Relaxed structures: Fm-3m Ag(110) on P-4m2 HgCdTe2(100) [zincblende (110)]

8 cells of Ag(110) on 3 of HgCdTe2(100), with [001] along [011]; the film is strained by −1.7% and −2.2% in the plane and +2.2% along its normal. The learned potential PET-MAD placed the film on the substrate, for up to three pairs of terminations. DFT then relaxed up to 6 Å on each side of the interface, with the rest of the substrate held and the rest of the film rigid, and the same atoms of each slab alone.

The interface (Ag64Cd15Hg15Te30), relaxed in r2SCAN+rVV10:
124
Lattice="4.6089 6.5552 0 -9.2178 6.5552 0 0 0 48" pbc="T T F"
Te 0.003 1.511 7.438
Te -4.606 8.066 7.438
Te 0.003 8.066 7.438
Cd -2.301 2.846 8.258
Cd -6.91 9.401 8.258
Cd -2.301 9.401 8.258
Hg 0.003 0.12 9.861
Hg -4.606 6.675 9.861
Hg 0.003 6.675 9.861
Te -6.912 4.975 10.029
Te -2.304 4.975 10.029
Te 2.305 4.975 10.029
Te 0 1.646 12.283
Cd -2.304 3.278 12.283
Cd 2.304 3.278 12.283
Te -4.609 8.201 12.283
Te 0 8.201 12.283
Cd -2.304 9.833 12.283
Hg 0 0 14.588
Te -2.304 4.909 14.588
Te 2.304 4.909 14.588
Hg -4.609 6.555 14.588
Hg 0 6.555 14.588
Te -2.304 11.464 14.588
Te 0 1.646 16.892
Cd -2.304 3.278 16.892
Cd 2.304 3.278 16.892
Te -4.609 8.201 16.892
Te 0 8.201 16.892
Cd -2.304 9.833 16.892
Hg 0 0 19.197
Te -2.304 4.909 19.197
Te 2.304 4.909 19.197
Hg -4.609 6.555 19.197
Hg 0 6.555 19.197
Te -2.304 11.464 19.197
Te 0 1.646 21.501
Cd -2.304 3.278 21.501
Cd 2.304 3.278 21.501
Te -4.609 8.201 21.501
Te 0 8.201 21.501
Cd -2.304 9.833 21.501
Hg 0 0 23.805
Te -2.304 4.909 23.805
Te 2.304 4.909 23.805
Hg -4.609 6.555 23.805
Hg 0 6.555 23.805
Te -2.304 11.464 23.805
Cd -6.941 9.666 25.91
Te -4.519 8.314 26.034
Te -0.091 1.602 26.1
Cd -2.44 3.168 26.051
Cd -2.111 9.854 26.136
Te -0.001 7.989 26.255
Te -2.763 5.255 27.926
Te -6.912 5.102 28.41
Te 2.102 3.947 28.665
Hg -0.178 6.062 28.69
Hg -0.188 0.625 28.778
Hg -4.238 8.314 28.881
Ag -4.686 5.888 30.172
Ag -4.622 11.133 30.177
Ag 2.233 6.313 30.308
Ag -6.846 7.83 30.252
Ag -2.202 9.603 30.341
Ag 0.021 2.937 30.378
Ag -2.341 4.38 30.439
Ag 0.082 8.085 30.442
Ag -2.318 7.04 31.628
Ag 0.016 0.448 31.741
Ag -4.581 8.642 31.71
Ag 2.356 3.77 31.796
Ag -6.914 5.429 31.831
Ag 0.003 5.428 31.767
Ag -2.237 2.08 31.894
Ag -4.604 3.772 31.959
Ag -4.569 6.243 33.247
Ag -6.893 7.864 33.248
Ag -4.584 11.106 33.24
Ag 0.041 2.961 33.286
Ag -2.255 4.606 33.276
Ag 2.32 6.186 33.301
Ag -0.007 7.831 33.3
Ag -2.311 9.458 33.276
Ag 0.029 0.472 34.717
Ag -6.89 5.395 34.739
Ag -2.295 7.025 34.729
Ag -4.601 8.673 34.736
Ag -2.282 2.117 34.76
Ag 2.336 3.745 34.755
Ag -4.586 3.758 34.784
Ag 0.024 5.395 34.756
Ag 0.022 2.935 36.228
Ag -2.282 4.574 36.228
Ag -4.587 6.212 36.228
Ag 2.327 6.212 36.228
Ag -6.891 7.851 36.228
Ag 0.022 7.851 36.228
Ag -2.282 9.49 36.228
Ag -4.587 11.129 36.228
Ag 0.022 0.474 37.69
Ag -2.283 2.113 37.69
Ag -4.587 3.752 37.69
Ag 2.326 3.752 37.69
Ag -6.892 5.391 37.69
Ag 0.022 5.391 37.69
Ag -2.283 7.03 37.69
Ag -4.587 8.668 37.69
Ag 0.021 2.932 39.204
Ag -2.283 4.571 39.204
Ag -4.588 6.209 39.204
Ag 2.326 6.209 39.204
Ag -6.892 7.848 39.204
Ag 0.021 7.848 39.204
Ag -2.283 9.487 39.204
Ag -4.588 11.126 39.204
Ag 0.019 0.472 40.583
Ag -2.286 2.111 40.583
Ag -4.59 3.75 40.583
Ag 2.323 3.75 40.583
Ag -6.894 5.389 40.583
Ag 0.019 5.389 40.583
Ag -2.286 7.028 40.583
Ag -4.59 8.666 40.583

The strained slab of Fm-3m Ag(110) alone (Ag64), relaxed in r2SCAN+rVV10:
64
Lattice="4.6089 6.5552 0 -9.2178 6.5552 0 0 0 24" pbc="T T F"
Ag 0.025 2.938 6.903
Ag -2.283 4.573 6.905
Ag -4.588 6.208 6.906
Ag 2.319 6.2 6.905
Ag 0.018 7.843 6.905
Ag -6.89 7.852 6.906
Ag -2.285 9.485 6.904
Ag -4.591 11.12 6.903
Ag 0.02 0.474 8.275
Ag -2.282 2.111 8.28
Ag -4.588 3.75 8.283
Ag 2.325 3.751 8.298
Ag -6.893 5.39 8.283
Ag 0.019 5.388 8.293
Ag -2.283 7.029 8.287
Ag -4.587 8.666 8.287
Ag 0.019 2.926 9.803
Ag -2.285 4.568 9.804
Ag -4.588 6.208 9.803
Ag 2.328 6.212 9.804
Ag -6.893 7.845 9.804
Ag 0.023 7.848 9.805
Ag -2.283 9.487 9.805
Ag -4.587 11.128 9.801
Ag 0.021 0.473 11.264
Ag -2.282 2.112 11.265
Ag -4.588 3.751 11.264
Ag 2.326 3.752 11.262
Ag -6.891 5.389 11.263
Ag 0.022 5.388 11.261
Ag -2.282 7.028 11.263
Ag -4.587 8.667 11.262
Ag 0.022 2.931 12.743
Ag -2.283 4.569 12.743
Ag -4.587 6.208 12.743
Ag 2.326 6.208 12.743
Ag -6.891 7.847 12.743
Ag 0.022 7.847 12.743
Ag -2.282 9.486 12.743
Ag -4.587 11.125 12.743
Ag 0.021 0.47 14.204
Ag -2.283 2.109 14.204
Ag -4.588 3.748 14.204
Ag 2.326 3.748 14.204
Ag -6.892 5.387 14.204
Ag 0.021 5.387 14.204
Ag -2.283 7.026 14.204
Ag -4.587 8.664 14.204
Ag 0.021 2.928 15.719
Ag -2.284 4.566 15.719
Ag -4.588 6.205 15.719
Ag 2.325 6.205 15.719
Ag -6.893 7.844 15.719
Ag 0.021 7.844 15.719
Ag -2.284 9.483 15.719
Ag -4.588 11.122 15.719
Ag 0.018 0.468 17.097
Ag -2.286 2.107 17.097
Ag -4.59 3.746 17.097
Ag 2.323 3.746 17.097
Ag -6.895 5.385 17.097
Ag 0.018 5.385 17.097
Ag -2.286 7.023 17.097
Ag -4.59 8.662 17.097

The interface (Ag64Cd15Hg15Te30), relaxed in r2SCAN+rVV10:
124
Lattice="4.6089 6.5552 0 -9.2178 6.5552 0 0 0 48" pbc="T T F"
Te -2.307 4.779 7.396
Te 2.302 4.779 7.396
Te -2.307 11.334 7.396
Hg -4.61 6.106 8.195
Hg -0.001 6.106 8.195
Hg -4.61 12.661 8.195
Cd -2.302 3.359 9.837
Cd 2.307 3.359 9.837
Cd -2.302 9.914 9.837
Te 0.002 1.704 9.938
Te -4.607 8.259 9.938
Te 0.002 8.259 9.938
Hg 0 0 12.219
Te -2.304 4.909 12.219
Te 2.304 4.909 12.219
Hg -4.609 6.555 12.219
Hg 0 6.555 12.219
Te -2.304 11.464 12.219
Te 0 1.646 14.523
Cd -2.304 3.278 14.523
Cd 2.304 3.278 14.523
Te -4.609 8.201 14.523
Te 0 8.201 14.523
Cd -2.304 9.833 14.523
Hg 0 0 16.828
Te -2.304 4.909 16.828
Te 2.304 4.909 16.828
Hg -4.609 6.555 16.828
Hg 0 6.555 16.828
Te -2.304 11.464 16.828
Te 0 1.646 19.132
Cd -2.304 3.278 19.132
Cd 2.304 3.278 19.132
Te -4.609 8.201 19.132
Te 0 8.201 19.132
Cd -2.304 9.833 19.132
Hg 0 0 21.437
Te -2.304 4.909 21.437
Te 2.304 4.909 21.437
Hg -4.609 6.555 21.437
Hg 0 6.555 21.437
Te -2.304 11.464 21.437
Te 0 1.646 23.741
Cd -2.304 3.278 23.741
Cd 2.304 3.278 23.741
Te -4.609 8.201 23.741
Te 0 8.201 23.741
Cd -2.304 9.833 23.741
Hg -0.017 6.195 25.71
Te -2.52 5.021 25.926
Hg -4.499 12.89 25.883
Te 2.343 4.8 26.083
Hg -4.846 6.816 26.19
Te -2.217 11.309 26.212
Te -0.163 1.668 28.077
Cd -2.52 3.306 28.122
Te 0.078 7.86 28.068
Te -5.025 8.389 28.536
Cd 1.775 3.734 28.712
Cd -1.107 10.513 28.843
Ag 1.247 6.313 30.193
Ag -5.617 6.349 30.331
Ag -0.992 3.152 30.443
Ag -3.295 4.787 30.367
Ag -7.939 7.914 30.435
Ag -3.353 9.675 30.389
Ag -5.565 11.408 30.383
Ag -1.143 7.937 30.486
Ag 1.331 3.97 31.732
Ag 3.552 7.201 31.845
Ag -5.654 8.839 31.843
Ag 1.277 8.811 31.778
Ag -1.025 10.491 31.772
Ag -3.32 12.093 31.848
Ag -1.03 5.538 31.856
Ag -3.367 7.18 31.898
Ag -1.011 3.097 33.318
Ag -3.357 4.718 33.323
Ag -5.648 6.378 33.332
Ag 1.27 6.384 33.292
Ag -7.941 8.028 33.301
Ag -1.029 8.035 33.312
Ag -3.336 9.649 33.329
Ag -5.618 11.294 33.331
Ag 1.281 3.925 34.76
Ag -1.027 5.564 34.784
Ag -3.333 7.186 34.81
Ag 3.579 7.192 34.786
Ag -5.641 8.84 34.787
Ag 1.276 8.837 34.78
Ag -1.038 10.471 34.775
Ag -3.33 12.123 34.806
Ag -1.03 3.1 36.269
Ag -3.334 4.739 36.269
Ag -5.639 6.377 36.269
Ag 1.274 6.377 36.269
Ag -7.943 8.016 36.269
Ag -1.03 8.016 36.269
Ag -3.334 9.655 36.269
Ag -5.639 11.294 36.269
Ag 1.274 3.917 37.73
Ag -1.03 5.556 37.73
Ag -3.335 7.195 37.73
Ag 3.578 7.195 37.73
Ag -5.639 8.833 37.73
Ag 1.274 8.833 37.73
Ag -1.03 10.472 37.73
Ag -3.335 12.111 37.73
Ag -1.031 3.097 39.245
Ag -3.335 4.736 39.245
Ag -5.64 6.374 39.245
Ag 1.273 6.374 39.245
Ag -7.944 8.013 39.245
Ag -1.031 8.013 39.245
Ag -3.336 9.652 39.245
Ag -5.64 11.291 39.245
Ag 1.271 3.915 40.623
Ag -1.033 5.554 40.623
Ag -3.338 7.193 40.623
Ag 3.575 7.193 40.623
Ag -5.642 8.831 40.623
Ag 1.271 8.831 40.623
Ag -1.033 10.47 40.623
Ag -3.338 12.109 40.623
